Relaxed crystal structures

Li4C3 (C2/m), relaxed in r2SCAN+rVV10:
{"group": "C2/m", "cell": {"a": 6.541, "b": 3.694, "c": 5.878, "beta": 108.04}, "sites": [["Li", "4i", 0.801, 0, 0.3891], ["Li", "4i", 0.4025, 0, 0.1625], ["C", "2a", 0, 0, 0], ["C", "4i", 0.0994, 0, 0.2356]]}

Li2MgC3 (P-4n2), relaxed in r2SCAN+rVV10:
{"group": "P-4n2", "cell": {"a": 4.847, "c": 5.502}, "sites": [["Mg", "2a", 0, 0, 0], ["Li", "2b", 0, 0, 0.5], ["Li", "2d", 0, 0.5, 0.75], ["C", "2c", 0, 0.5, 0.25], ["C", "4f", 0.1939, 0.3061, 0.25]]}
